Relaxed structures from a DFT study of the Ti vacancy on Si-terminated C49 TiSi2(021)

They can include metastable forms and reference structures, such as a clean host or a free molecule. Learned potentials proposed many of the starting structures, and made any amorphous part.

A slab (Si84Ti41), relaxed in r2SCAN with the first 49 atoms held:
125
Lattice="12.3443 7.6398 0 -12.3443 7.6398 0 0 0 24" pbc="T T F"
Si -1.764 3.046 6.5
Si 1.763 3.046 6.5
Si -7.054 10.686 6.5
Si -3.527 10.686 6.5
Si 0 10.686 6.5
Si 3.527 10.686 6.5
Si 7.054 10.686 6.5
Si -10.581 7.56 6.866
Si -7.054 7.56 6.866
Si -3.527 7.56 6.866
Si 0 7.56 6.866
Si 3.527 7.56 6.866
Si 7.054 7.56 6.866
Si 10.581 7.56 6.866
Ti -7.054 4.976 7.518
Ti -3.527 4.976 7.518
Ti 0 4.976 7.518
Ti 3.527 4.976 7.518
Ti 7.054 4.976 7.518
Ti -1.764 12.616 7.518
Ti 1.763 12.616 7.518
Ti 0 1.678 7.794
Ti -8.817 9.318 7.794
Ti -5.29 9.318 7.794
Ti -1.764 9.318 7.794
Ti 1.764 9.318 7.794
Ti 5.29 9.318 7.794
Ti 8.817 9.318 7.794
Si -8.817 6.735 8.446
Si -5.29 6.735 8.446
Si -1.764 6.735 8.446
Si 1.764 6.735 8.446
Si 5.29 6.735 8.446
Si 8.817 6.735 8.446
Si 0 14.375 8.446
Si -5.29 3.609 8.812
Si -1.764 3.609 8.812
Si 1.763 3.609 8.812
Si 5.29 3.609 8.812
Si -3.527 11.248 8.812
Si 0 11.248 8.812
Si 3.527 11.248 8.812
Si -1.764 1.382 9.653
Si 1.764 1.382 9.653
Si -7.054 9.022 9.653
Si -3.527 9.022 9.653
Si 0 9.022 9.653
Si 3.527 9.022 9.653
Si 7.054 9.022 9.653
Si -7.058 5.896 10.047
Si 0.004 5.89 10.046
Si 3.536 5.889 10.047
Si 7.041 5.888 10.009
Si 1.775 13.53 10.025
Si -1.747 13.552 10.006
Si -3.531 5.89 10.06
Ti -1.774 10.959 10.573
Ti -3.528 3.298 10.678
Ti -0.001 3.309 10.68
Ti 3.534 3.318 10.679
Ti 1.751 10.941 10.673
Ti -5.265 10.951 10.683
Ti 5.287 10.96 10.671
Ti 8.824 7.676 10.941
Ti -0.016 0.027 10.985
Ti -8.829 7.667 11.002
Ti -5.276 7.674 11.017
Ti -1.772 7.671 10.993
Ti 1.779 7.66 10.98
Ti 5.294 7.678 10.983
Si -5.291 5.073 11.625
Si -1.764 5.072 11.635
Si 1.771 5.076 11.634
Si 5.316 5.079 11.643
Si 0.011 12.733 11.611
Si -3.552 12.794 11.592
Si 3.487 12.706 11.658
Si -1.769 1.951 12.015
Si 1.771 1.978 11.999
Si -7.049 9.626 12.006
Si 3.531 9.632 11.992
Si 7.044 9.579 12.006
Si -0.117 9.662 12.047
Si -3.4 9.643 12.057
Si 7.155 7.306 12.798
Si -10.638 7.384 12.835
Si -7.072 7.415 12.836
Si -0.005 7.437 12.809
Si 3.541 7.41 12.826
Si 10.505 7.396 12.921
Si -1.728 11.696 12.916
Si -3.498 7.476 13.009
Si -3.533 4.225 13.298
Si 0.004 4.225 13.279
Si 3.548 4.21 13.325
Si -5.074 11.807 13.257
Si 1.682 11.813 13.321
Si 5.256 11.83 13.276
Ti 0.012 1.641 13.824
Ti 1.775 9.242 13.81
Ti 8.813 9.226 13.832
Ti -8.853 9.23 13.868
Ti 5.301 9.233 13.858
Ti -5.282 9.277 13.86
Ti -5.354 5.999 14.043
Ti -8.848 6.032 14.12
Ti 5.314 6.042 14.068
Ti -1.71 6.058 14.062
Ti 1.742 6.056 14.084
Ti -0.134 13.56 14.089
Si 5.43 3.485 14.727
Si -0.416 10.551 14.684
Si -5.317 3.494 14.782
Si -1.759 3.471 14.785
Si 1.753 3.508 14.798
Si -2.546 8.918 14.824
Si 3.489 11.133 14.8
Si 9.595 6.59 15.028
Ti -2.807 11.537 15.047
Si -10.74 7.599 15.128
Si 7.258 7.584 15.131
Si -7.008 7.671 15.136
Si 3.522 7.669 15.127
Si -0.16 7.91 15.133
Si 7.395 5.152 15.436

A slab (Si84Ti41), relaxed in r2SCAN with the first 49 atoms held:
125
Lattice="12.3443 7.6398 0 -12.3443 7.6398 0 0 0 24" pbc="T T F"
Si -1.764 3.046 6.5
Si 1.763 3.046 6.5
Si -7.054 10.686 6.5
Si -3.527 10.686 6.5
Si 0 10.686 6.5
Si 3.527 10.686 6.5
Si 7.054 10.686 6.5
Si -10.581 7.56 6.866
Si -7.054 7.56 6.866
Si -3.527 7.56 6.866
Si 0 7.56 6.866
Si 3.527 7.56 6.866
Si 7.054 7.56 6.866
Si 10.581 7.56 6.866
Ti -7.054 4.976 7.518
Ti -3.527 4.976 7.518
Ti 0 4.976 7.518
Ti 3.527 4.976 7.518
Ti 7.054 4.976 7.518
Ti -1.764 12.616 7.518
Ti 1.763 12.616 7.518
Ti 0 1.678 7.794
Ti -8.817 9.318 7.794
Ti -5.29 9.318 7.794
Ti -1.764 9.318 7.794
Ti 1.764 9.318 7.794
Ti 5.29 9.318 7.794
Ti 8.817 9.318 7.794
Si -8.817 6.735 8.446
Si -5.29 6.735 8.446
Si -1.764 6.735 8.446
Si 1.764 6.735 8.446
Si 5.29 6.735 8.446
Si 8.817 6.735 8.446
Si 0 14.375 8.446
Si -5.29 3.609 8.812
Si -1.764 3.609 8.812
Si 1.763 3.609 8.812
Si 5.29 3.609 8.812
Si -3.527 11.248 8.812
Si 0 11.248 8.812
Si 3.527 11.248 8.812
Si -1.764 1.382 9.653
Si 1.764 1.382 9.653
Si -7.054 9.022 9.653
Si -3.527 9.022 9.653
Si 0 9.022 9.653
Si 3.527 9.022 9.653
Si 7.054 9.022 9.653
Si -7.05 5.9 10.039
Si -0.005 5.89 10.041
Si 3.517 5.899 10.023
Si 7.053 5.896 10.026
Si -1.752 13.541 10.025
Si 1.766 13.527 10.036
Si -3.53 5.892 10.05
Ti -3.527 3.314 10.662
Ti 0.002 3.318 10.669
Ti 3.528 3.325 10.675
Ti -5.279 10.935 10.654
Ti 1.754 10.94 10.682
Ti -1.765 10.963 10.667
Ti 5.291 10.963 10.666
Ti 0.003 0.019 10.991
Ti -8.815 7.669 10.986
Ti -5.273 7.676 11.002
Ti -1.773 7.661 10.974
Ti 1.771 7.674 10.995
Ti 5.292 7.666 10.976
Ti 8.812 7.667 10.973
Si -5.29 5.083 11.625
Si -1.766 5.071 11.626
Si 1.76 5.079 11.626
Si 5.279 5.087 11.614
Si -3.508 12.727 11.617
Si 3.508 12.713 11.64
Si -0.018 12.693 11.674
Si -1.765 2.001 12
Si 1.761 1.998 12.003
Si -0.056 9.549 12
Si -7.055 9.635 11.987
Si -3.426 9.608 12.045
Si 3.546 9.629 11.987
Si 7.055 9.648 11.998
Si -0.002 7.318 12.779
Si -10.582 7.42 12.829
Si -7.055 7.437 12.834
Si 3.554 7.404 12.832
Si 7.059 7.431 12.836
Si 10.558 7.413 12.822
Si -3.489 7.483 13.026
Si -5.285 11.854 13.053
Si -1.775 11.894 13.217
Si -3.528 4.231 13.279
Si 0.005 4.196 13.289
Si 3.516 4.236 13.258
Si 5.277 11.838 13.285
Si 1.764 11.853 13.252
Ti -0.011 1.607 13.848
Ti 1.822 9.24 13.839
Ti 5.291 9.244 13.834
Ti -5.31 9.263 13.829
Ti 8.823 9.252 13.839
Ti -8.813 9.259 13.862
Ti -8.814 6.044 14.098
Ti -5.347 6.003 14.054
Ti -1.713 6.012 14.074
Ti 1.767 6.029 14.085
Ti 5.339 5.999 14.094
Ti 8.77 6 14.098
Ti -0.013 13.717 14.074
Si -0.632 10.006 14.359
Si 5.234 3.4 14.801
Si -5.28 3.509 14.801
Si -1.787 3.493 14.809
Si 1.792 3.505 14.811
Si 3.492 11.161 14.81
Si -2.476 8.563 14.994
Si 3.558 7.643 15.131
Si -10.597 7.68 15.127
Si -6.993 7.702 15.136
Si 7.059 7.732 15.137
Si 10.555 7.658 15.123
Si -0.053 7.708 15.15
Si -4.876 11.61 15.323

A slab (Si84Ti41), relaxed in r2SCAN with the first 49 atoms held:
125
Lattice="12.3443 7.6398 0 -12.3443 7.6398 0 0 0 24" pbc="T T F"
Si -1.764 3.046 6.5
Si 1.763 3.046 6.5
Si -7.054 10.686 6.5
Si -3.527 10.686 6.5
Si 0 10.686 6.5
Si 3.527 10.686 6.5
Si 7.054 10.686 6.5
Si -10.581 7.56 6.866
Si -7.054 7.56 6.866
Si -3.527 7.56 6.866
Si 0 7.56 6.866
Si 3.527 7.56 6.866
Si 7.054 7.56 6.866
Si 10.581 7.56 6.866
Ti -7.054 4.976 7.518
Ti -3.527 4.976 7.518
Ti 0 4.976 7.518
Ti 3.527 4.976 7.518
Ti 7.054 4.976 7.518
Ti -1.764 12.616 7.518
Ti 1.763 12.616 7.518
Ti 0 1.678 7.794
Ti -8.817 9.318 7.794
Ti -5.29 9.318 7.794
Ti -1.764 9.318 7.794
Ti 1.764 9.318 7.794
Ti 5.29 9.318 7.794
Ti 8.817 9.318 7.794
Si -8.817 6.735 8.446
Si -5.29 6.735 8.446
Si -1.764 6.735 8.446
Si 1.764 6.735 8.446
Si 5.29 6.735 8.446
Si 8.817 6.735 8.446
Si 0 14.375 8.446
Si -5.29 3.609 8.812
Si -1.764 3.609 8.812
Si 1.763 3.609 8.812
Si 5.29 3.609 8.812
Si -3.527 11.248 8.812
Si 0 11.248 8.812
Si 3.527 11.248 8.812
Si -1.764 1.382 9.653
Si 1.764 1.382 9.653
Si -7.054 9.022 9.653
Si -3.527 9.022 9.653
Si 0 9.022 9.653
Si 3.527 9.022 9.653
Si 7.054 9.022 9.653
Si -7.051 5.899 10.049
Si -0.002 5.892 10.049
Si 3.529 5.879 10.034
Si 7.043 5.903 10.017
Si -1.751 13.538 10.011
Si 1.772 13.522 10.029
Si -3.526 5.899 10.067
Ti -5.299 10.957 10.583
Ti -3.532 3.306 10.657
Ti 0.001 3.313 10.662
Ti 3.546 3.293 10.677
Ti 1.752 10.932 10.686
Ti -1.773 10.958 10.664
Ti 5.297 10.966 10.668
Ti -0.01 0.008 10.987
Ti -8.818 7.661 10.98
Ti -5.267 7.69 11.017
Ti -1.781 7.666 11.003
Ti 1.777 7.661 10.996
Ti 5.291 7.667 10.973
Ti 8.809 7.678 10.957
Si -5.281 5.091 11.642
Si -1.772 5.069 11.623
Si 1.782 5.06 11.625
Si 5.3 5.059 11.618
Si 3.507 12.704 11.641
Si -3.516 12.759 11.567
Si 0.003 12.677 11.654
Si -1.77 2.002 12
Si 1.749 1.983 11.985
Si -6.939 9.629 12.042
Si -0.088 9.552 12.041
Si 3.551 9.623 11.988
Si 7.049 9.639 11.997
Si -3.605 9.684 12.055
Si 0.007 7.321 12.799
Si -10.592 7.397 12.809
Si -7.031 7.423 12.826
Si 3.571 7.392 12.83
Si 7.05 7.414 12.814
Si 10.542 7.409 12.814
Si -5.193 11.686 13.03
Si -3.455 7.671 13.194
Si -1.767 11.939 13.181
Si -3.523 4.218 13.279
Si 0.018 4.168 13.266
Si 3.556 4.172 13.299
Si 1.745 11.837 13.262
Si 5.288 11.852 13.29
Ti -0.017 1.58 13.837
Ti -8.853 9.203 13.8
Ti 1.828 9.223 13.83
Ti 5.298 9.234 13.849
Ti 8.809 9.236 13.829
Ti 8.753 5.969 14.034
Ti 5.368 5.944 14.074
Ti -8.832 6.033 14.092
Ti -5.319 6.037 14.088
Ti -1.711 5.956 14.065
Ti 1.796 5.997 14.079
Ti -0.026 13.718 14.071
Ti -3.181 10.357 14.53
Si -0.595 9.911 14.556
Si -6.938 10.679 14.577
Si -5.277 3.514 14.807
Si -1.764 3.465 14.794
Si 1.772 3.464 14.794
Si 3.498 11.158 14.806
Si 3.594 7.607 15.125
Si 10.525 7.636 15.117
Si -10.604 7.654 15.112
Si -7.033 7.747 15.116
Si 7.072 7.708 15.117
Si 0.08 7.607 15.181
Si -2.317 8.181 15.313
Si -5.157 11.879 15.406

A slab (Si84Ti41), relaxed in r2SCAN with the first 49 atoms held:
125
Lattice="12.3443 7.6398 0 -12.3443 7.6398 0 0 0 24" pbc="T T F"
Si -1.764 3.046 6.5
Si 1.763 3.046 6.5
Si -7.054 10.686 6.5
Si -3.527 10.686 6.5
Si 0 10.686 6.5
Si 3.527 10.686 6.5
Si 7.054 10.686 6.5
Si -10.581 7.56 6.866
Si -7.054 7.56 6.866
Si -3.527 7.56 6.866
Si 0 7.56 6.866
Si 3.527 7.56 6.866
Si 7.054 7.56 6.866
Si 10.581 7.56 6.866
Ti -7.054 4.976 7.518
Ti -3.527 4.976 7.518
Ti 0 4.976 7.518
Ti 3.527 4.976 7.518
Ti 7.054 4.976 7.518
Ti -1.764 12.616 7.518
Ti 1.763 12.616 7.518
Ti 0 1.678 7.794
Ti -8.817 9.318 7.794
Ti -5.29 9.318 7.794
Ti -1.764 9.318 7.794
Ti 1.764 9.318 7.794
Ti 5.29 9.318 7.794
Ti 8.817 9.318 7.794
Si -8.817 6.735 8.446
Si -5.29 6.735 8.446
Si -1.764 6.735 8.446
Si 1.764 6.735 8.446
Si 5.29 6.735 8.446
Si 8.817 6.735 8.446
Si 0 14.375 8.446
Si -5.29 3.609 8.812
Si -1.764 3.609 8.812
Si 1.763 3.609 8.812
Si 5.29 3.609 8.812
Si -3.527 11.248 8.812
Si 0 11.248 8.812
Si 3.527 11.248 8.812
Si -1.764 1.382 9.653
Si 1.764 1.382 9.653
Si -7.054 9.022 9.653
Si -3.527 9.022 9.653
Si 0 9.022 9.653
Si 3.527 9.022 9.653
Si 7.054 9.022 9.653
Si -7.087 5.897 10.016
Si 3.527 5.872 10.031
Si 7.057 5.898 10.034
Si -1.75 13.533 10.025
Si 1.751 13.528 10.028
Si -3.502 5.916 10.055
Si -0.002 5.901 10.051
Ti 5.282 10.939 10.643
Ti -5.279 10.963 10.626
Ti -3.531 3.334 10.691
Ti -0.01 3.333 10.668
Ti 3.551 3.29 10.688
Ti -1.754 10.949 10.674
Ti 1.767 10.952 10.655
Ti -8.852 7.66 10.948
Ti 0.008 0.028 10.978
Ti -1.786 7.689 11.044
Ti 1.776 7.653 10.976
Ti 5.296 7.667 10.971
Ti 8.822 7.665 10.988
Ti -5.298 7.668 11.061
Si -5.317 5.029 11.48
Si 1.781 5.059 11.632
Si 5.295 5.074 11.623
Si -3.496 12.713 11.617
Si -0.012 12.711 11.644
Si 3.516 12.699 11.615
Si -1.788 5.099 11.672
Si -1.75 2.003 11.998
Si 1.738 2.001 11.982
Si -3.561 9.641 12.012
Si 0.049 9.633 11.975
Si 3.523 9.598 11.983
Si 7.049 9.644 12.038
Si -6.891 9.664 12.145
Si -7.216 7.393 12.743
Si 0.04 7.419 12.827
Si 3.555 7.364 12.816
Si 7.049 7.409 12.826
Si 10.607 7.413 12.814
Si -10.577 7.428 12.853
Si -3.608 7.509 13.081
Si -5.246 11.837 13.127
Si 5.211 11.724 13.183
Si -3.525 4.235 13.295
Si -0.012 4.203 13.275
Si 3.547 4.176 13.298
Si 1.765 11.811 13.269
Si -1.748 11.861 13.262
Si -5.488 5.816 13.744
Ti 1.802 9.219 13.829
Ti 5.24 9.17 13.824
Ti 8.87 9.238 13.824
Ti -8.864 9.261 13.77
Ti -1.612 9.289 13.817
Ti 0.001 1.607 13.858
Ti -8.821 5.95 14.047
Ti 8.816 6.068 14.033
Ti 5.379 5.927 14.081
Ti 1.782 5.999 14.091
Ti -1.703 6.077 14.132
Ti 0.021 13.674 14.105
Si -4.077 9.909 14.424
Ti -6.091 8.213 14.728
Si -6.896 10.869 14.671
Si -1.781 3.544 14.83
Si 1.733 3.479 14.788
Si 3.539 11.099 14.803
Si -0.001 11.151 14.8
Si 3.595 7.583 15.113
Si 0.064 7.683 15.132
Si 10.559 7.664 15.11
Si 7.072 7.755 15.133
Si -10.524 7.676 15.214
Si -3.427 7.853 15.415
Si -8.322 7.738 15.878

A slab (Si84Ti41), relaxed in r2SCAN with the first 49 atoms held:
125
Lattice="12.3443 7.6398 0 -12.3443 7.6398 0 0 0 24" pbc="T T F"
Si -1.764 3.046 6.5
Si 1.763 3.046 6.5
Si -7.054 10.686 6.5
Si -3.527 10.686 6.5
Si 0 10.686 6.5
Si 3.527 10.686 6.5
Si 7.054 10.686 6.5
Si -10.581 7.56 6.866
Si -7.054 7.56 6.866
Si -3.527 7.56 6.866
Si 0 7.56 6.866
Si 3.527 7.56 6.866
Si 7.054 7.56 6.866
Si 10.581 7.56 6.866
Ti -7.054 4.976 7.518
Ti -3.527 4.976 7.518
Ti 0 4.976 7.518
Ti 3.527 4.976 7.518
Ti 7.054 4.976 7.518
Ti -1.764 12.616 7.518
Ti 1.763 12.616 7.518
Ti 0 1.678 7.794
Ti -8.817 9.318 7.794
Ti -5.29 9.318 7.794
Ti -1.764 9.318 7.794
Ti 1.764 9.318 7.794
Ti 5.29 9.318 7.794
Ti 8.817 9.318 7.794
Si -8.817 6.735 8.446
Si -5.29 6.735 8.446
Si -1.764 6.735 8.446
Si 1.764 6.735 8.446
Si 5.29 6.735 8.446
Si 8.817 6.735 8.446
Si 0 14.375 8.446
Si -5.29 3.609 8.812
Si -1.764 3.609 8.812
Si 1.763 3.609 8.812
Si 5.29 3.609 8.812
Si -3.527 11.248 8.812
Si 0 11.248 8.812
Si 3.527 11.248 8.812
Si -1.764 1.382 9.653
Si 1.764 1.382 9.653
Si -7.054 9.022 9.653
Si -3.527 9.022 9.653
Si 0 9.022 9.653
Si 3.527 9.022 9.653
Si 7.054 9.022 9.653
Si -7.054 5.889 10.041
Si -3.524 5.894 10.035
Si 0.004 5.9 10.036
Si 3.532 5.901 10.041
Si 7.049 5.901 10.041
Si -1.768 13.54 10.036
Si 1.761 13.533 10.035
Ti -3.522 3.324 10.664
Ti 0.002 3.325 10.658
Ti 3.537 3.332 10.676
Ti -5.301 10.972 10.676
Ti -1.766 10.965 10.658
Ti 1.758 10.964 10.664
Ti 5.29 10.952 10.68
Ti -0.006 0.028 10.985
Ti -8.82 7.666 10.989
Ti -5.288 7.666 10.989
Ti -1.757 7.668 10.985
Ti 1.796 7.672 11.012
Ti 5.29 7.679 11.015
Ti 8.785 7.673 11.012
Si -5.284 5.082 11.627
Si -1.757 5.09 11.624
Si 1.76 5.1 11.624
Si 5.29 5.134 11.636
Si -3.524 12.74 11.624
Si -0.006 12.73 11.624
Si 3.521 12.722 11.627
Si -1.754 2.013 11.985
Si 1.76 2.007 11.999
Si -7.054 9.609 11.978
Si -3.523 9.646 11.999
Si 3.508 9.6 11.987
Si 7.073 9.601 11.987
Si -0.009 9.653 11.985
Si -10.587 7.428 12.823
Si -7.054 7.418 12.834
Si -3.521 7.427 12.823
Si 0.017 7.437 12.819
Si 10.564 7.437 12.819
Si 3.609 7.475 13.046
Si 6.972 7.475 13.045
Si 3.513 4.185 13.237
Si -5.277 11.826 13.237
Si -3.52 4.217 13.273
Si -0.005 4.195 13.281
Si -1.759 11.835 13.281
Si 1.757 11.857 13.273
Si 5.29 11.886 13.261
Ti -0.021 1.595 13.825
Ti -1.742 9.235 13.826
Ti -8.821 9.26 13.834
Ti -5.287 9.26 13.835
Ti 1.743 9.288 13.805
Ti 8.838 9.288 13.805
Ti 5.29 9.369 13.771
Ti -8.824 6.043 14.097
Ti -5.284 6.043 14.097
Ti -1.748 6.039 14.099
Ti 1.762 5.99 14.092
Ti 8.819 5.99 14.092
Ti -0.015 13.679 14.099
Si 1.756 3.448 14.759
Si -5.29 3.478 14.758
Si -1.77 3.499 14.792
Si 5.29 3.55 14.817
Si -3.519 11.088 14.759
Si 0.006 11.139 14.792
Si 3.527 11.118 14.758
Si 4.122 5.818 15.026
Si 6.459 5.819 15.025
Si -10.587 7.688 15.116
Si -7.054 7.7 15.133
Si -3.521 7.688 15.116
Si 0.076 7.676 15.117
Si 10.505 7.676 15.117

A slab (Si84Ti41), relaxed in r2SCAN with the first 49 atoms held:
125
Lattice="12.3443 7.6398 0 -12.3443 7.6398 0 0 0 24" pbc="T T F"
Si -1.764 3.046 6.5
Si 1.763 3.046 6.5
Si -7.054 10.686 6.5
Si -3.527 10.686 6.5
Si 0 10.686 6.5
Si 3.527 10.686 6.5
Si 7.054 10.686 6.5
Si -10.581 7.56 6.866
Si -7.054 7.56 6.866
Si -3.527 7.56 6.866
Si 0 7.56 6.866
Si 3.527 7.56 6.866
Si 7.054 7.56 6.866
Si 10.581 7.56 6.866
Ti -7.054 4.976 7.518
Ti -3.527 4.976 7.518
Ti 0 4.976 7.518
Ti 3.527 4.976 7.518
Ti 7.054 4.976 7.518
Ti -1.764 12.616 7.518
Ti 1.763 12.616 7.518
Ti 0 1.678 7.794
Ti -8.817 9.318 7.794
Ti -5.29 9.318 7.794
Ti -1.764 9.318 7.794
Ti 1.764 9.318 7.794
Ti 5.29 9.318 7.794
Ti 8.817 9.318 7.794
Si -8.817 6.735 8.446
Si -5.29 6.735 8.446
Si -1.764 6.735 8.446
Si 1.764 6.735 8.446
Si 5.29 6.735 8.446
Si 8.817 6.735 8.446
Si 0 14.375 8.446
Si -5.29 3.609 8.812
Si -1.764 3.609 8.812
Si 1.763 3.609 8.812
Si 5.29 3.609 8.812
Si -3.527 11.248 8.812
Si 0 11.248 8.812
Si 3.527 11.248 8.812
Si -1.764 1.382 9.653
Si 1.764 1.382 9.653
Si -7.054 9.022 9.653
Si -3.527 9.022 9.653
Si 0 9.022 9.653
Si 3.527 9.022 9.653
Si 7.054 9.022 9.653
Si -7.061 5.893 10.047
Si 0.001 5.897 10.047
Si 3.529 5.898 10.037
Si 7.042 5.887 10.006
Si -1.747 13.54 9.993
Si 1.765 13.52 10.037
Si -3.532 5.897 10.057
Ti -1.754 10.966 10.595
Ti -3.528 3.306 10.677
Ti -0.005 3.313 10.666
Ti 3.522 3.318 10.68
Ti -5.281 10.941 10.68
Ti 1.75 10.933 10.687
Ti 5.291 10.962 10.675
Ti 8.816 7.683 10.914
Ti -0.023 0.014 10.99
Ti -8.833 7.661 11.002
Ti -5.294 7.679 10.995
Ti -1.75 7.673 10.989
Ti 1.771 7.66 11.003
Ti 5.313 7.665 10.994
Si -5.295 5.082 11.64
Si -1.765 5.077 11.631
Si 1.759 5.078 11.618
Si 5.306 5.071 11.645
Si -0.011 12.7 11.625
Si -3.522 12.811 11.61
Si 3.502 12.703 11.651
Si -1.762 1.941 11.996
Si 1.732 1.974 11.999
Si -7.076 9.609 11.988
Si -0.115 9.619 12.048
Si 3.542 9.617 12.001
Si 7.05 9.581 11.995
Si -3.405 9.697 12.098
Si 7.195 7.305 12.832
Si 10.444 7.305 12.819
Si -10.655 7.377 12.837
Si -7.066 7.398 12.836
Si 3.591 7.382 12.835
Si -3.501 7.459 12.85
Si -0.009 7.438 12.955
Si -1.821 11.758 13.024
Si -5.17 11.849 13.112
Si -3.532 4.219 13.288
Si 0 4.226 13.284
Si 3.532 4.221 13.258
Si 1.699 11.823 13.285
Si 5.274 11.845 13.298
Ti -0.039 1.604 13.842
Ti -8.885 9.207 13.846
Ti 1.783 9.241 13.829
Ti 5.314 9.243 13.838
Ti 8.817 9.232 13.816
Ti -5.315 9.269 13.813
Ti 1.83 6.002 14.045
Ti -8.856 6.024 14.113
Ti -1.802 6.041 14.064
Ti -5.26 6.066 14.094
Ti -0.132 13.598 14.132
Ti 5.407 5.993 14.156
Si 5.133 3.247 14.785
Si -5.3 3.516 14.8
Si -1.746 3.495 14.795
Si 1.761 3.484 14.78
Si -0.234 10.854 14.768
Si 3.476 11.109 14.78
Si -1.024 8.593 14.918
Ti -2.948 10.51 14.881
Si 10.28 7.432 15.103
Si -10.704 7.608 15.131
Si 3.537 7.645 15.129
Si 7.301 7.556 15.113
Si -7.061 7.677 15.136
Si -3.354 7.943 15.21
Si -5.177 11.734 15.44

A slab (Si84Ti41), relaxed in r2SCAN with the first 49 atoms held:
125
Lattice="12.3443 7.6398 0 -12.3443 7.6398 0 0 0 24" pbc="T T F"
Si -1.764 3.046 6.5
Si 1.763 3.046 6.5
Si -7.054 10.686 6.5
Si -3.527 10.686 6.5
Si 0 10.686 6.5
Si 3.527 10.686 6.5
Si 7.054 10.686 6.5
Si -10.581 7.56 6.866
Si -7.054 7.56 6.866
Si -3.527 7.56 6.866
Si 0 7.56 6.866
Si 3.527 7.56 6.866
Si 7.054 7.56 6.866
Si 10.581 7.56 6.866
Ti -7.054 4.976 7.518
Ti -3.527 4.976 7.518
Ti 0 4.976 7.518
Ti 3.527 4.976 7.518
Ti 7.054 4.976 7.518
Ti -1.764 12.616 7.518
Ti 1.763 12.616 7.518
Ti 0 1.678 7.794
Ti -8.817 9.318 7.794
Ti -5.29 9.318 7.794
Ti -1.764 9.318 7.794
Ti 1.764 9.318 7.794
Ti 5.29 9.318 7.794
Ti 8.817 9.318 7.794
Si -8.817 6.735 8.446
Si -5.29 6.735 8.446
Si -1.764 6.735 8.446
Si 1.764 6.735 8.446
Si 5.29 6.735 8.446
Si 8.817 6.735 8.446
Si 0 14.375 8.446
Si -5.29 3.609 8.812
Si -1.764 3.609 8.812
Si 1.763 3.609 8.812
Si 5.29 3.609 8.812
Si -3.527 11.248 8.812
Si 0 11.248 8.812
Si 3.527 11.248 8.812
Si -1.764 1.382 9.653
Si 1.764 1.382 9.653
Si -7.054 9.022 9.653
Si -3.527 9.022 9.653
Si 0 9.022 9.653
Si 3.527 9.022 9.653
Si 7.054 9.022 9.653
Si -7.063 5.892 10.041
Si -3.532 5.893 10.044
Si -0.005 5.892 10.047
Si 3.514 5.899 10.025
Si 7.057 5.891 10.027
Si -1.747 13.529 10.032
Si 1.761 13.52 10.045
Ti -5.285 10.932 10.644
Ti -3.523 3.317 10.663
Ti -0.001 3.328 10.679
Ti 3.526 3.328 10.68
Ti 1.768 10.935 10.675
Ti -1.765 10.954 10.663
Ti 5.299 10.961 10.659
Ti 0.001 0.012 10.992
Ti -8.824 7.667 10.986
Ti -5.298 7.663 10.985
Ti -1.768 7.676 10.979
Ti 1.759 7.674 11.007
Ti 5.304 7.662 10.972
Ti 8.817 7.663 10.975
Si -5.289 5.082 11.621
Si -1.769 5.086 11.642
Si 1.758 5.086 11.64
Si 5.279 5.082 11.614
Si -3.512 12.722 11.607
Si 3.506 12.708 11.642
Si -0.021 12.667 11.68
Si -1.762 1.998 12.004
Si 1.76 1.996 12.007
Si -7.057 9.622 11.99
Si -0.034 9.565 12.006
Si 3.579 9.621 11.972
Si 7.067 9.646 11.997
Si -3.444 9.643 12.053
Si -0.036 7.345 12.826
Si -10.593 7.419 12.835
Si -7.069 7.416 12.836
Si 3.58 7.381 12.816
Si 7.072 7.424 12.833
Si 10.567 7.41 12.827
Si -3.524 7.471 12.858
Si -5.285 11.837 13.052
Si -3.535 4.218 13.281
Si -0.013 4.235 13.316
Si 3.521 4.238 13.267
Si -1.791 11.81 13.266
Si 1.741 11.789 13.309
Si 5.295 11.844 13.27
Ti -5.318 9.222 13.834
Ti 1.901 9.188 13.779
Ti 5.313 9.234 13.829
Ti 8.83 9.242 13.843
Ti -0.011 1.625 13.857
Ti -8.817 9.251 13.865
Ti -8.838 6.008 14.105
Ti -5.301 6.012 14.078
Ti 5.36 5.986 14.096
Ti 8.778 5.979 14.095
Ti -1.819 6.057 14.127
Ti 1.768 6.072 14.103
Ti -0.02 13.688 14.075
Si -0.323 10.215 14.39
Si 5.231 3.403 14.817
Si -5.299 3.503 14.81
Si -1.786 3.503 14.818
Si 1.787 3.526 14.816
Si 3.554 11.121 14.798
Si 3.591 7.625 15.12
Si 10.557 7.646 15.126
Si -10.611 7.663 15.134
Si -7.049 7.659 15.135
Si 7.073 7.717 15.136
Si -3.55 7.807 15.148
Si -0.156 7.871 15.128
Si -4.838 11.548 15.309
